Relaxed crystal structures

K7TaAs4 (Pmn21), relaxed in r2SCAN+rVV10:
{"group": "Pmn2_1", "cell": {"a": 10.121, "b": 9.106, "c": 8.225}, "sites": [["K", "2a", 0, 0.0419, 0], ["K", "2a", 0, 0.3427, 0.2054], ["K", "2a", 0, 0.9104, 0.4729], ["K", "4b", 0.2088, 0.535, 0.4927], ["K", "4b", 0.2146, 0.1668, 0.6622], ["Ta", "2a", 0, 0.6782, 0.8684], ["As", "2a", 0, 0.4134, 0.7895], ["As", "2a", 0, 0.6859, 0.1692], ["As", "4b", 0.205, 0.8107, 0.7723]]}

Na7TaAs4 (P-43m), relaxed in r2SCAN+rVV10:
{"group": "P-43m", "cell": {"a": 6.717}, "sites": [["Ta", "1a", 0, 0, 0], ["Na", "1b", 0.5, 0.5, 0.5], ["Na", "3c", 0, 0.5, 0.5], ["Na", "3d", 0.5, 0, 0], ["As", "4e", 0.2174, 0.2174, 0.2174]]}

NaMgAs (P63mc), relaxed in r2SCAN+rVV10:
{"group": "P6_3mc", "cell": {"a": 4.522, "c": 7.12}, "sites": [["Na", "2a", 0, 0, 0.97], ["Mg", "2b", "1/3", "2/3", 0.6829], ["As", "2b", "1/3", "2/3", 0.2817]]}

Na7TaAs4 (Pmn21), relaxed in r2SCAN+rVV10:
{"group": "Pmn2_1", "cell": {"a": 9.037, "b": 8.316, "c": 7.477}, "sites": [["Na", "2a", 0, 0.0717, 0], ["Na", "2a", 0, 0.3393, 0.3384], ["Na", "2a", 0, 0.9064, 0.4689], ["Na", "4b", 0.2428, 0.5636, 0.5147], ["Na", "4b", 0.2282, 0.1718, 0.6551], ["Ta", "2a", 0, 0.6854, 0.8613], ["As", "2a", 0, 0.4054, 0.7453], ["As", "2a", 0, 0.6602, 0.1899], ["As", "4b", 0.2255, 0.838, 0.7662]]}

Li3Ca2MgAs3 (R3m), relaxed in r2SCAN+rVV10:
{"group": "R3m", "cell": {"a": 4.339, "c": 33.207}, "sites": [["As", "3a", 0, 0, 0], ["Mg", "3a", 0, 0, 0.6947], ["Li", "3a", 0, 0, 0.0775], ["As", "3a", 0, 0, 0.7769], ["Li", "3a", 0, 0, 0.4422], ["Ca", "3a", 0, 0, 0.171], ["As", "3a", 0, 0, 0.5571], ["Li", "3a", 0, 0, 0.8975], ["Ca", "3a", 0, 0, 0.2845]]}

NaLi3Sr4As4 (P63mc), relaxed in r2SCAN+rVV10:
{"group": "P6_3mc", "cell": {"a": 9.156, "c": 7.964}, "sites": [["Sr", "2a", 0, 0, 0.99], ["Sr", "6c", 0.4852, 0.5148, 0.9758], ["Li", "6c", 0.1656, 0.8344, 0.2542], ["Na", "2b", "1/3", "2/3", 0.6386], ["As", "2b", "1/3", "2/3", 0.2494], ["As", "6c", 0.8376, 0.1624, 0.2295]]}

Li4Sr3CaAs4 (P63mc), relaxed in r2SCAN+rVV10:
{"group": "P6_3mc", "cell": {"a": 8.894, "c": 7.958}, "sites": [["Ca", "2a", 0, 0, 0.965], ["Sr", "6c", 0.5039, 0.4961, 0.9698], ["Li", "6c", 0.1645, 0.8355, 0.2107], ["Li", "2b", "1/3", "2/3", 0.7407], ["As", "2b", "1/3", "2/3", 0.2116], ["As", "6c", 0.836, 0.164, 0.2229]]}

Li4Ba3CaAs4 (P63/mmc), relaxed in r2SCAN:
{"group": "P6_3/mmc", "cell": {"a": 9.142, "c": 8.551}, "sites": [["Li", "2c", "1/3", "2/3", 0.25], ["Li", "6h", 0.8378, 0.6756, 0.25], ["Ba", "6g", 0.5, 0, 0], ["Ca", "2a", 0, 0, 0], ["As", "2d", "1/3", "2/3", 0.75], ["As", "6h", 0.1608, 0.3216, 0.25]]}

Li5Ca4MgAs5 (R3m), relaxed in r2SCAN+rVV10:
{"group": "R3m", "cell": {"a": 4.345, "c": 55.602}, "sites": [["As", "3a", 0, 0, 0], ["Mg", "3a", 0, 0, 0.6831], ["Li", "3a", 0, 0, 0.046], ["As", "3a", 0, 0, 0.7325], ["Li", "3a", 0, 0, 0.3975], ["Ca", "3a", 0, 0, 0.1017], ["As", "3a", 0, 0, 0.467], ["Li", "3a", 0, 0, 0.8042], ["Ca", "3a", 0, 0, 0.1692], ["As", "3a", 0, 0, 0.8675], ["Li", "3a", 0, 0, 0.5375], ["Ca", "3a", 0, 0, 0.2363], ["As", "3a", 0, 0, 0.6012], ["Li", "3a", 0, 0, 0.9377], ["Ca", "3a", 0, 0, 0.3038]]}
